Relaxed structures from a DFT study of an adlayer of atomic H on Mo/Si-terminated tetragonal MoSi2(110)

They can include metastable forms and reference structures, such as a clean host or a free molecule. Learned potentials proposed many of the starting structures, and made any amorphous part.

A slab (H17Mo28Si56), relaxed in rev-vdW-DF2 with the first 42 atoms held:
101
Lattice="12.0174 0 0 -6.0044 10.4182 0 0 0 22.5" pbc="T T F"
Si 10.746 0.245 6
Mo 8.155 0.744 6
Si 5.564 1.243 6
Si 3.021 1.733 6
Mo 0.43 2.232 6
Si 9.857 2.732 6
Si 7.314 3.222 6
Mo 4.723 3.721 6
Si 2.132 4.22 6
Si -0.411 4.71 6
Mo -3.002 5.209 6
Si 6.424 5.708 6
Si 3.881 6.198 6
Mo 1.29 6.697 6
Si -1.301 7.197 6
Si -3.844 7.686 6
Mo 5.583 8.186 6
Si 2.992 8.685 6
Si 0.449 9.175 6
Mo -2.142 9.674 6
Si -4.733 10.173 6
Mo 0 0 8.274
Si 9.426 0.499 8.274
Si 6.884 0.989 8.274
Mo 4.293 1.488 8.274
Si 1.702 1.988 8.274
Si -0.841 2.477 8.274
Mo 8.585 2.977 8.274
Si 5.994 3.476 8.274
Si 3.451 3.966 8.274
Mo 0.86 4.465 8.274
Si -1.731 4.964 8.274
Si 7.744 5.454 8.274
Mo 5.153 5.953 8.274
Si 2.562 6.452 8.274
Si 0.019 6.942 8.274
Mo -2.572 7.441 8.274
Si 6.854 7.941 8.274
Si 4.312 8.431 8.274
Mo 1.721 8.93 8.274
Si -0.871 9.429 8.274
Si -3.413 9.919 8.274
Si 5.57 1.243 10.506
Si 3.02 1.726 10.546
Si 7.291 3.215 10.529
Si -0.432 4.72 10.502
Mo 9.007 5.215 10.536
Si 6.43 5.704 10.513
Si -1.294 7.203 10.509
Si -3.842 7.684 10.549
Si 3.003 8.682 10.495
Mo -2.131 9.674 10.53
Si -4.715 10.163 10.543
Si 10.754 0.254 10.558
Mo 8.161 0.727 10.572
Mo 0.418 2.253 10.584
Si 9.848 2.725 10.551
Mo 4.723 3.728 10.57
Si 2.114 4.224 10.57
Si 3.878 6.202 10.558
Mo 1.286 6.696 10.575
Mo 5.595 8.165 10.551
Si 0.441 9.175 10.594
Si 6.809 0.926 12.745
Si 4.321 8.478 12.704
Mo 4.267 1.501 12.781
Si 1.745 1.977 12.804
Mo 8.541 2.975 12.751
Si 5.982 3.521 12.847
Si 3.375 3.938 12.799
Si -1.806 4.916 12.769
Si 7.722 5.46 12.751
Mo 5.075 5.975 12.846
Si -0.038 7.021 12.762
Mo -2.589 7.418 12.76
Mo 1.706 8.927 12.85
Si -3.371 9.883 12.79
Mo -5.992 10.412 12.763
Si 9.484 0.529 12.862
Si -0.919 2.455 12.856
Mo 0.855 4.482 12.858
Si 2.585 6.432 12.872
Si 6.891 7.985 12.875
Si -0.923 9.436 12.981
H 7.722 1.829 13.939
H 0.792 1.125 13.994
H 5.175 2.44 14.036
H -0.019 3.372 14.039
H 0.368 5.83 13.996
H -2.149 6.135 13.986
H 5.945 7.049 14.041
H 2.58 10.03 14.042
H 5.493 4.722 14.078
H 2.089 7.605 14.051
H 3.99 6.208 14.212
H 1.739 4.326 14.346
H 0.736 9.13 14.292
H 3.599 1.31 14.381
H 8.845 3.472 14.398
H -2.991 7.914 14.387
H 5.681 9.821 14.372

A slab (H17Mo28Si56), relaxed in rev-vdW-DF2 with the first 42 atoms held:
101
Lattice="12.0174 0 0 -6.0044 10.4182 0 0 0 22.5" pbc="T T F"
Si 10.746 0.245 6
Mo 8.155 0.744 6
Si 5.564 1.243 6
Si 3.021 1.733 6
Mo 0.43 2.232 6
Si 9.857 2.732 6
Si 7.314 3.222 6
Mo 4.723 3.721 6
Si 2.132 4.22 6
Si -0.411 4.71 6
Mo -3.002 5.209 6
Si 6.424 5.708 6
Si 3.881 6.198 6
Mo 1.29 6.697 6
Si -1.301 7.197 6
Si -3.844 7.686 6
Mo 5.583 8.186 6
Si 2.992 8.685 6
Si 0.449 9.175 6
Mo -2.142 9.674 6
Si -4.733 10.173 6
Mo 0 0 8.274
Si 9.426 0.499 8.274
Si 6.884 0.989 8.274
Mo 4.293 1.488 8.274
Si 1.702 1.988 8.274
Si -0.841 2.477 8.274
Mo 8.585 2.977 8.274
Si 5.994 3.476 8.274
Si 3.451 3.966 8.274
Mo 0.86 4.465 8.274
Si -1.731 4.964 8.274
Si 7.744 5.454 8.274
Mo 5.153 5.953 8.274
Si 2.562 6.452 8.274
Si 0.019 6.942 8.274
Mo -2.572 7.441 8.274
Si 6.854 7.941 8.274
Si 4.312 8.431 8.274
Mo 1.721 8.93 8.274
Si -0.871 9.429 8.274
Si -3.413 9.919 8.274
Si 10.744 0.243 10.533
Mo 8.158 0.744 10.528
Si 3.012 1.738 10.519
Mo 0.433 2.242 10.526
Si 9.853 2.722 10.547
Si 7.323 3.211 10.549
Si 2.132 4.227 10.535
Si 6.428 5.721 10.507
Si -1.296 7.186 10.506
Si 2.98 8.688 10.535
Si 0.452 9.181 10.538
Si -4.741 10.177 10.528
Si 5.578 1.241 10.568
Mo 4.723 3.728 10.584
Si -0.419 4.705 10.557
Mo -2.993 5.223 10.564
Si 3.87 6.2 10.567
Mo 1.286 6.685 10.556
Si -3.854 7.697 10.563
Mo 5.579 8.167 10.55
Mo -2.146 9.673 10.572
Mo 0.034 0.007 12.726
Si 7.687 5.441 12.704
Si -0.047 6.939 12.717
Si 4.252 8.53 12.731
Mo 1.689 8.938 12.739
Si 9.481 0.483 12.752
Mo 4.397 1.476 12.845
Si 1.698 2.012 12.757
Si -0.828 2.442 12.821
Mo 8.583 2.96 12.756
Si 6.041 3.503 12.799
Si 3.397 3.937 12.797
Mo 0.818 4.466 12.78
Mo -2.689 7.449 12.849
Si -0.848 9.383 12.783
Si -3.44 9.985 12.774
Si -1.744 4.917 12.915
Mo 5.054 6.001 12.857
Si 2.553 6.521 12.942
Si 6.833 8.003 12.941
Si 6.92 0.977 12.967
H 3.504 0.42 14.031
H 3.978 2.785 14.039
H 5.472 4.665 14.025
H 1.632 5.532 14.023
H -1.792 8.524 14.016
H -0.264 1.192 14.078
H 7.873 2.004 14.134
H 9.294 3.944 14.123
H -2.249 6.179 14.066
H 5.945 6.994 14.08
H 1.982 7.77 14.113
H 6.292 9.278 14.121
H 1.418 10.102 14.121
H 5.525 1.242 14.197
H 3.959 6.211 14.225
H -3.776 7.68 14.218
H 0.379 4.013 14.407

A slab (H21Mo28Si56), relaxed in rev-vdW-DF2 with the first 42 atoms held:
105
Lattice="12.0174 0 0 -6.0044 10.4182 0 0 0 22.5" pbc="T T F"
Si 10.746 0.245 6
Mo 8.155 0.744 6
Si 5.564 1.243 6
Si 3.021 1.733 6
Mo 0.43 2.232 6
Si 9.857 2.732 6
Si 7.314 3.222 6
Mo 4.723 3.721 6
Si 2.132 4.22 6
Si -0.411 4.71 6
Mo -3.002 5.209 6
Si 6.424 5.708 6
Si 3.881 6.198 6
Mo 1.29 6.697 6
Si -1.301 7.197 6
Si -3.844 7.686 6
Mo 5.583 8.186 6
Si 2.992 8.685 6
Si 0.449 9.175 6
Mo -2.142 9.674 6
Si -4.733 10.173 6
Mo 0 0 8.274
Si 9.426 0.499 8.274
Si 6.884 0.989 8.274
Mo 4.293 1.488 8.274
Si 1.702 1.988 8.274
Si -0.841 2.477 8.274
Mo 8.585 2.977 8.274
Si 5.994 3.476 8.274
Si 3.451 3.966 8.274
Mo 0.86 4.465 8.274
Si -1.731 4.964 8.274
Si 7.744 5.454 8.274
Mo 5.153 5.953 8.274
Si 2.562 6.452 8.274
Si 0.019 6.942 8.274
Mo -2.572 7.441 8.274
Si 6.854 7.941 8.274
Si 4.312 8.431 8.274
Mo 1.721 8.93 8.274
Si -0.871 9.429 8.274
Si -3.413 9.919 8.274
Si 5.575 1.246 10.489
Si 9.851 2.724 10.533
Si 7.303 3.224 10.515
Si 2.12 4.213 10.548
Si -0.437 4.705 10.496
Mo -3.002 5.216 10.544
Si 3.868 6.203 10.487
Si -1.298 7.193 10.495
Si 3.003 8.687 10.495
Si -4.718 10.173 10.518
Si 10.746 0.248 10.567
Mo 8.163 0.727 10.579
Si 3.036 1.736 10.557
Mo 0.43 2.231 10.589
Mo 4.719 3.736 10.579
Si 6.422 5.711 10.552
Mo 1.286 6.694 10.582
Si -3.834 7.678 10.551
Mo 5.59 8.184 10.583
Si 0.45 9.177 10.556
Mo -2.13 9.669 10.64
Si 6.859 0.992 12.71
Si -0.007 6.935 12.742
Si 4.293 8.448 12.736
Mo 11.954 0.001 12.844
Mo 4.291 1.544 12.842
Si 1.74 1.968 12.806
Si -0.89 2.484 12.797
Mo 8.584 2.971 12.752
Si 6.037 3.522 12.77
Si 3.404 3.955 12.834
Mo 0.893 4.43 12.849
Si -1.802 4.921 12.781
Si 7.709 5.415 12.819
Mo 5.164 5.969 12.849
Si 2.557 6.429 12.777
Mo -2.604 7.381 12.845
Si 6.899 7.902 12.819
Mo 1.646 8.941 12.847
Si 9.471 0.546 12.929
Si -0.848 9.423 12.944
Si -3.459 9.932 12.896
H 0.788 1.102 14.031
H 7.743 1.877 13.957
H 5.221 2.579 14.016
H 0 3.367 14.031
H 4.308 4.854 14.022
H 0.401 5.777 13.99
H 4.696 7.282 14.015
H 2.127 7.591 14.007
H 6.344 9.071 14.023
H 2.532 10.023 14.044
H 4.725 0.244 14.065
H -2.127 6.13 14.058
H -1.715 8.441 14.06
H 10.838 0.22 14.204
H -3.653 7.554 14.237
H 3.347 1.788 14.285
H 1.807 4.276 14.321
H 6.054 5.818 14.335
H 0.654 9.127 14.278
H 8.942 3.465 14.39
H -3.475 9.917 14.396

A slab (H21Mo28Si56), relaxed in rev-vdW-DF2 with the first 42 atoms held:
105
Lattice="12.0174 0 0 -6.0044 10.4182 0 0 0 22.5" pbc="T T F"
Si 10.746 0.245 6
Mo 8.155 0.744 6
Si 5.564 1.243 6
Si 3.021 1.733 6
Mo 0.43 2.232 6
Si 9.857 2.732 6
Si 7.314 3.222 6
Mo 4.723 3.721 6
Si 2.132 4.22 6
Si -0.411 4.71 6
Mo -3.002 5.209 6
Si 6.424 5.708 6
Si 3.881 6.198 6
Mo 1.29 6.697 6
Si -1.301 7.197 6
Si -3.844 7.686 6
Mo 5.583 8.186 6
Si 2.992 8.685 6
Si 0.449 9.175 6
Mo -2.142 9.674 6
Si -4.733 10.173 6
Mo 0 0 8.274
Si 9.426 0.499 8.274
Si 6.884 0.989 8.274
Mo 4.293 1.488 8.274
Si 1.702 1.988 8.274
Si -0.841 2.477 8.274
Mo 8.585 2.977 8.274
Si 5.994 3.476 8.274
Si 3.451 3.966 8.274
Mo 0.86 4.465 8.274
Si -1.731 4.964 8.274
Si 7.744 5.454 8.274
Mo 5.153 5.953 8.274
Si 2.562 6.452 8.274
Si 0.019 6.942 8.274
Mo -2.572 7.441 8.274
Si 6.854 7.941 8.274
Si 4.312 8.431 8.274
Mo 1.721 8.93 8.274
Si -0.871 9.429 8.274
Si -3.413 9.919 8.274
Si 5.576 1.248 10.489
Si 9.857 2.729 10.542
Si 7.32 3.238 10.514
Si 2.122 4.221 10.548
Si -0.431 4.71 10.485
Mo -2.986 5.192 10.5
Si 3.89 6.211 10.521
Si -1.311 7.197 10.518
Si 3.013 8.681 10.53
Si -4.714 10.159 10.491
Si 10.77 0.236 10.557
Mo 8.163 0.737 10.573
Si 3.026 1.726 10.55
Mo 0.437 2.232 10.58
Mo 4.718 3.697 10.583
Si 6.444 5.703 10.586
Mo 1.29 6.698 10.572
Si -3.851 7.644 10.556
Mo 5.594 8.204 10.577
Si 0.444 9.176 10.567
Mo -2.123 9.68 10.558
Si 6.858 0.973 12.725
Si 6.08 3.568 12.729
Si -1.827 4.963 12.694
Mo 5.101 5.915 12.748
Si 2.598 6.48 12.742
Si -3.432 9.874 12.706
Mo 11.989 0.033 12.842
Si 9.468 0.457 12.789
Mo 4.251 1.489 12.839
Si 1.738 1.959 12.81
Si -0.891 2.477 12.834
Mo 8.631 2.919 12.838
Si 3.386 3.942 12.831
Mo 0.879 4.45 12.844
Si -0.028 6.945 12.754
Mo -2.591 7.421 12.78
Si 6.838 7.88 12.791
Mo 1.629 8.947 12.832
Si -0.907 9.344 12.947
Si 4.292 8.365 13.075
Si 7.558 5.612 13.6
H 5.226 2.593 13.933
H 0.87 1.07 14.032
H 7.724 1.867 14.004
H 0.021 3.381 14.038
H 4.348 4.788 13.98
H 0.398 5.772 14.005
H -2.142 6.163 14.01
H 1.992 7.591 14.002
H 6.44 9.083 13.998
H 2.502 10.045 14.005
H 4.666 0.189 14.059
H 9.715 2.723 14.205
H 8.298 4.034 14.174
H 0.528 9.156 14.2
H 11.084 0.276 14.301
H 3.365 1.698 14.319
H 1.863 4.31 14.277
H 5.222 6.374 14.408
H -2.73 8.096 14.384
H 4.146 8.496 14.559
H 7.53 5.671 15.098

A slab (H21Mo28Si56), relaxed in rev-vdW-DF2 with the first 42 atoms held:
105
Lattice="12.0174 0 0 -6.0044 10.4182 0 0 0 22.5" pbc="T T F"
Si 10.746 0.245 6
Mo 8.155 0.744 6
Si 5.564 1.243 6
Si 3.021 1.733 6
Mo 0.43 2.232 6
Si 9.857 2.732 6
Si 7.314 3.222 6
Mo 4.723 3.721 6
Si 2.132 4.22 6
Si -0.411 4.71 6
Mo -3.002 5.209 6
Si 6.424 5.708 6
Si 3.881 6.198 6
Mo 1.29 6.697 6
Si -1.301 7.197 6
Si -3.844 7.686 6
Mo 5.583 8.186 6
Si 2.992 8.685 6
Si 0.449 9.175 6
Mo -2.142 9.674 6
Si -4.733 10.173 6
Mo 0 0 8.274
Si 9.426 0.499 8.274
Si 6.884 0.989 8.274
Mo 4.293 1.488 8.274
Si 1.702 1.988 8.274
Si -0.841 2.477 8.274
Mo 8.585 2.977 8.274
Si 5.994 3.476 8.274
Si 3.451 3.966 8.274
Mo 0.86 4.465 8.274
Si -1.731 4.964 8.274
Si 7.744 5.454 8.274
Mo 5.153 5.953 8.274
Si 2.562 6.452 8.274
Si 0.019 6.942 8.274
Mo -2.572 7.441 8.274
Si 6.854 7.941 8.274
Si 4.312 8.431 8.274
Mo 1.721 8.93 8.274
Si -0.871 9.429 8.274
Si -3.413 9.919 8.274
Si 5.575 1.248 10.491
Si 9.856 2.731 10.547
Si 7.318 3.24 10.517
Si -0.431 4.7 10.492
Mo -2.98 5.207 10.51
Si 3.878 6.192 10.527
Si -1.297 7.188 10.487
Si 3.006 8.684 10.498
Si -4.715 10.158 10.49
Si 10.752 0.245 10.552
Mo 8.157 0.742 10.581
Si 3.022 1.732 10.553
Mo 0.429 2.219 10.588
Mo 4.718 3.701 10.589
Si 2.121 4.215 10.554
Si 6.442 5.705 10.58
Mo 1.289 6.696 10.578
Si -3.843 7.649 10.567
Mo 5.598 8.204 10.556
Si 0.448 9.171 10.557
Mo -2.124 9.659 10.592
Si 6.855 0.992 12.733
Si 6.064 3.571 12.724
Si -1.823 4.954 12.705
Si -0.015 6.911 12.743
Si 4.281 8.396 12.718
Si -3.466 9.898 12.707
Si 9.446 0.467 12.834
Mo 4.244 1.496 12.846
Si 1.727 1.954 12.823
Mo 0.875 4.425 12.845
Mo 5.074 5.954 12.756
Si 2.574 6.455 12.799
Si 6.824 7.843 12.809
Mo 1.624 8.939 12.841
Si -0.896 2.47 12.85
Mo 8.618 2.934 12.852
Si 3.381 3.945 12.855
Mo -2.62 7.416 12.877
Si -0.866 9.42 12.934
Mo 5.942 10.409 12.85
Si 7.568 5.504 13.573
H 5.217 2.596 13.942
H 0.828 1.057 14.031
H 7.72 1.856 14.011
H 4.349 4.774 13.988
H 0.397 5.743 14.012
H -2.111 6.136 14.043
H 2.06 7.594 14.019
H 6.378 9.043 13.995
H 2.522 9.997 14.031
H 4.658 0.227 14.079
H 0.022 3.365 14.053
H -1.732 8.435 14.068
H 9.761 2.717 14.178
H 0.571 9.142 14.238
H 11.025 0.169 14.314
H 3.336 1.732 14.31
H 8.299 3.934 14.263
H 1.904 4.262 14.253
H 5.069 6.603 14.372
H -3.395 7.713 14.386
H 7.473 5.6 15.068

A slab (H21Mo28Si56), relaxed in rev-vdW-DF2 with the first 42 atoms held:
105
Lattice="12.0174 0 0 -6.0044 10.4182 0 0 0 22.5" pbc="T T F"
Si 10.746 0.245 6
Mo 8.155 0.744 6
Si 5.564 1.243 6
Si 3.021 1.733 6
Mo 0.43 2.232 6
Si 9.857 2.732 6
Si 7.314 3.222 6
Mo 4.723 3.721 6
Si 2.132 4.22 6
Si -0.411 4.71 6
Mo -3.002 5.209 6
Si 6.424 5.708 6
Si 3.881 6.198 6
Mo 1.29 6.697 6
Si -1.301 7.197 6
Si -3.844 7.686 6
Mo 5.583 8.186 6
Si 2.992 8.685 6
Si 0.449 9.175 6
Mo -2.142 9.674 6
Si -4.733 10.173 6
Mo 0 0 8.274
Si 9.426 0.499 8.274
Si 6.884 0.989 8.274
Mo 4.293 1.488 8.274
Si 1.702 1.988 8.274
Si -0.841 2.477 8.274
Mo 8.585 2.977 8.274
Si 5.994 3.476 8.274
Si 3.451 3.966 8.274
Mo 0.86 4.465 8.274
Si -1.731 4.964 8.274
Si 7.744 5.454 8.274
Mo 5.153 5.953 8.274
Si 2.562 6.452 8.274
Si 0.019 6.942 8.274
Mo -2.572 7.441 8.274
Si 6.854 7.941 8.274
Si 4.312 8.431 8.274
Mo 1.721 8.93 8.274
Si -0.871 9.429 8.274
Si -3.413 9.919 8.274
Si 10.744 0.246 10.515
Si 5.574 1.248 10.493
Si 7.325 3.241 10.517
Si -0.424 4.699 10.492
Mo -2.978 5.204 10.51
Si 3.887 6.201 10.526
Si -1.302 7.197 10.492
Mo 5.588 8.184 10.522
Si 3.012 8.678 10.503
Si 0.438 9.173 10.548
Mo 8.156 0.736 10.563
Si 3.038 1.718 10.554
Mo 0.426 2.241 10.578
Si 9.86 2.724 10.553
Mo 4.729 3.712 10.584
Si 2.131 4.219 10.554
Si 6.452 5.717 10.576
Mo 1.295 6.696 10.575
Si -3.829 7.667 10.583
Mo -2.122 9.664 10.583
Si -4.717 10.159 10.575
Si 6.874 0.993 12.73
Si 1.762 1.884 12.714
Si 6.101 3.609 12.711
Si -1.804 4.954 12.687
Si -0.009 6.917 12.735
Si 6.845 7.963 12.737
Mo 5.942 10.413 12.739
Si 9.438 0.439 12.766
Mo 4.309 1.532 12.84
Mo 8.65 2.931 12.84
Mo 0.878 4.433 12.841
Mo 5.091 5.975 12.761
Si 2.597 6.492 12.789
Si 4.35 8.424 12.756
Mo 1.612 8.941 12.829
Si -0.849 2.47 12.921
Si 3.378 3.929 12.86
Mo -2.603 7.397 12.88
Si -0.9 9.443 12.879
Si -3.575 9.955 13.287
Si 7.548 5.627 13.596
H 5.305 2.624 13.909
H -0.293 1.244 14.037
H 7.717 1.903 14.015
H 4.352 4.782 13.97
H 0.434 5.747 14.015
H -2.061 6.119 14.017
H 2.059 7.61 14.014
H -1.689 8.415 14.047
H 2.518 9.982 14.012
H 4.738 0.274 14.067
H 0.059 3.445 14.1
H 9.786 2.703 14.179
H 8.381 4.089 14.158
H 1.973 4.238 14.205
H 0.598 9.146 14.237
H 3.594 1.87 14.377
H 5.083 6.541 14.406
H -3.296 7.57 14.437
H 5.895 9.744 14.35
H -3.485 9.962 14.777
H 7.459 5.623 15.093

A slab (H28Mo28Si56), relaxed in rev-vdW-DF2 with the first 42 atoms held:
112
Lattice="12.0174 0 0 -6.0044 10.4182 0 0 0 22.5" pbc="T T F"
Si 10.746 0.245 6
Mo 8.155 0.744 6
Si 5.564 1.243 6
Si 3.021 1.733 6
Mo 0.43 2.232 6
Si 9.857 2.732 6
Si 7.314 3.222 6
Mo 4.723 3.721 6
Si 2.132 4.22 6
Si -0.411 4.71 6
Mo -3.002 5.209 6
Si 6.424 5.708 6
Si 3.881 6.198 6
Mo 1.29 6.697 6
Si -1.301 7.197 6
Si -3.844 7.686 6
Mo 5.583 8.186 6
Si 2.992 8.685 6
Si 0.449 9.175 6
Mo -2.142 9.674 6
Si -4.733 10.173 6
Mo 0 0 8.274
Si 9.426 0.499 8.274
Si 6.884 0.989 8.274
Mo 4.293 1.488 8.274
Si 1.702 1.988 8.274
Si -0.841 2.477 8.274
Mo 8.585 2.977 8.274
Si 5.994 3.476 8.274
Si 3.451 3.966 8.274
Mo 0.86 4.465 8.274
Si -1.731 4.964 8.274
Si 7.744 5.454 8.274
Mo 5.153 5.953 8.274
Si 2.562 6.452 8.274
Si 0.019 6.942 8.274
Mo -2.572 7.441 8.274
Si 6.854 7.941 8.274
Si 4.312 8.431 8.274
Mo 1.721 8.93 8.274
Si -0.871 9.429 8.274
Si -3.413 9.919 8.274
Si 10.725 0.249 10.511
Si 5.558 1.244 10.536
Si 3 1.737 10.511
Si 9.851 2.732 10.536
Si 7.292 3.225 10.511
Si 2.126 4.22 10.536
Si -0.432 4.713 10.511
Si 6.419 5.708 10.536
Si 3.86 6.202 10.511
Si -1.306 7.197 10.536
Si -3.865 7.69 10.511
Si 2.986 8.685 10.536
Si 0.428 9.178 10.511
Si -4.739 10.173 10.536
Mo 8.136 0.747 10.558
Mo 0.411 2.235 10.558
Mo 4.703 3.724 10.558
Mo 8.996 5.212 10.558
Mo 1.271 6.7 10.558
Mo 5.564 8.189 10.558
Mo -2.161 9.677 10.558
Si 6.871 0.991 12.79
Mo 4.362 1.474 12.768
Si -0.854 2.479 12.79
Mo 8.655 2.963 12.768
Si 3.438 3.967 12.79
Mo 0.93 4.451 12.768
Si 7.731 5.455 12.79
Mo 5.223 5.939 12.768
Si 0.006 6.944 12.79
Mo -2.502 7.428 12.768
Si 4.299 8.432 12.79
Mo 1.79 8.916 12.768
Si -3.426 9.92 12.79
Mo -5.935 10.404 12.768
Si 9.479 0.488 12.942
Si 1.754 1.976 12.942
Si 6.047 3.465 12.942
Si -1.678 4.953 12.942
Si 2.614 6.441 12.942
Si 6.907 7.93 12.941
Si -0.818 9.418 12.941
H 3.474 0.439 13.966
H -0.369 1.277 13.966
H 7.767 1.927 13.966
H 3.923 2.765 13.967
H 0.042 3.415 13.966
H 8.216 4.253 13.967
H 4.335 4.904 13.966
H 0.491 5.742 13.967
H -3.39 6.392 13.966
H 4.783 7.23 13.966
H 0.902 7.88 13.966
H -2.942 8.718 13.967
H 5.195 9.369 13.966
H 1.351 10.207 13.967
H 5.442 1.265 14.129
H 9.735 2.754 14.129
H 2.01 4.242 14.129
H 6.303 5.73 14.129
H -1.422 7.219 14.129
H 2.87 8.707 14.129
H -4.855 10.195 14.129
H 9.544 0.476 14.444
H 1.819 1.965 14.444
H 6.111 3.453 14.444
H -1.614 4.941 14.444
H 2.679 6.429 14.444
H 6.971 7.918 14.444
H -0.754 9.406 14.444

A slab (H28Mo28Si56), relaxed in rev-vdW-DF2 with the first 42 atoms held:
112
Lattice="12.0174 0 0 -6.0044 10.4182 0 0 0 22.5" pbc="T T F"
Si 10.746 0.245 6
Mo 8.155 0.744 6
Si 5.564 1.243 6
Si 3.021 1.733 6
Mo 0.43 2.232 6
Si 9.857 2.732 6
Si 7.314 3.222 6
Mo 4.723 3.721 6
Si 2.132 4.22 6
Si -0.411 4.71 6
Mo -3.002 5.209 6
Si 6.424 5.708 6
Si 3.881 6.198 6
Mo 1.29 6.697 6
Si -1.301 7.197 6
Si -3.844 7.686 6
Mo 5.583 8.186 6
Si 2.992 8.685 6
Si 0.449 9.175 6
Mo -2.142 9.674 6
Si -4.733 10.173 6
Mo 0 0 8.274
Si 9.426 0.499 8.274
Si 6.884 0.989 8.274
Mo 4.293 1.488 8.274
Si 1.702 1.988 8.274
Si -0.841 2.477 8.274
Mo 8.585 2.977 8.274
Si 5.994 3.476 8.274
Si 3.451 3.966 8.274
Mo 0.86 4.465 8.274
Si -1.731 4.964 8.274
Si 7.744 5.454 8.274
Mo 5.153 5.953 8.274
Si 2.562 6.452 8.274
Si 0.019 6.942 8.274
Mo -2.572 7.441 8.274
Si 6.854 7.941 8.274
Si 4.312 8.431 8.274
Mo 1.721 8.93 8.274
Si -0.871 9.429 8.274
Si -3.413 9.919 8.274
Si 10.754 0.232 10.45
Si 5.536 1.248 10.533
Si 2.993 1.739 10.505
Si 9.86 2.751 10.532
Si 7.289 3.232 10.506
Si 2.122 4.225 10.543
Si -0.422 4.717 10.514
Si 6.42 5.704 10.534
Si 3.865 6.194 10.506
Si -1.314 7.199 10.534
Si -3.865 7.688 10.509
Si 2.989 8.688 10.522
Si 0.417 9.181 10.512
Si -4.739 10.174 10.534
Mo 8.127 0.736 10.581
Mo 0.407 2.236 10.585
Mo 4.699 3.725 10.58
Mo 8.999 5.204 10.592
Mo 1.284 6.733 10.617
Mo 5.563 8.182 10.569
Mo -2.166 9.678 10.586
Si 9.539 0.581 12.597
Si 6.823 1.044 12.76
Mo 4.345 1.481 12.786
Si -0.82 2.515 12.846
Mo 8.661 2.927 12.798
Si 3.432 3.969 12.803
Mo 0.925 4.465 12.799
Si 7.726 5.459 12.811
Mo 5.229 5.929 12.791
Si -0.031 6.911 12.802
Mo -2.511 7.432 12.788
Si 4.357 8.359 12.766
Si -3.454 9.926 12.798
Mo -5.98 10.41 12.788
Si 1.749 1.978 12.927
Si -1.687 4.957 12.941
Mo 1.817 8.987 12.868
Si 6.038 3.467 12.964
Si 2.624 6.452 12.964
Si 6.91 7.928 12.964
Si -0.859 9.423 12.956
H 2.877 10.055 13.827
H 0.858 7.896 13.934
H 3.45 0.443 13.975
H -0.404 1.261 14.01
H 7.828 1.854 13.985
H 3.911 2.765 13.988
H 0.054 3.448 14.03
H 8.198 4.248 13.978
H 4.34 4.902 13.986
H 0.496 5.761 14.005
H -3.399 6.4 13.987
H 4.797 7.196 14.007
H -2.954 8.722 13.981
H 5.1 9.411 13.978
H 1.111 10.168 13.976
H 2.024 4.242 14.144
H 5.394 1.273 14.164
H 9.705 2.699 14.184
H 6.28 5.726 14.169
H -1.471 7.223 14.175
H -4.924 10.193 14.165
H 1.783 1.962 14.429
H -1.652 4.929 14.445
H 2.474 8.671 14.422
H 6.127 3.442 14.465
H 2.669 6.432 14.465
H 6.954 7.935 14.467
H -0.79 9.414 14.459
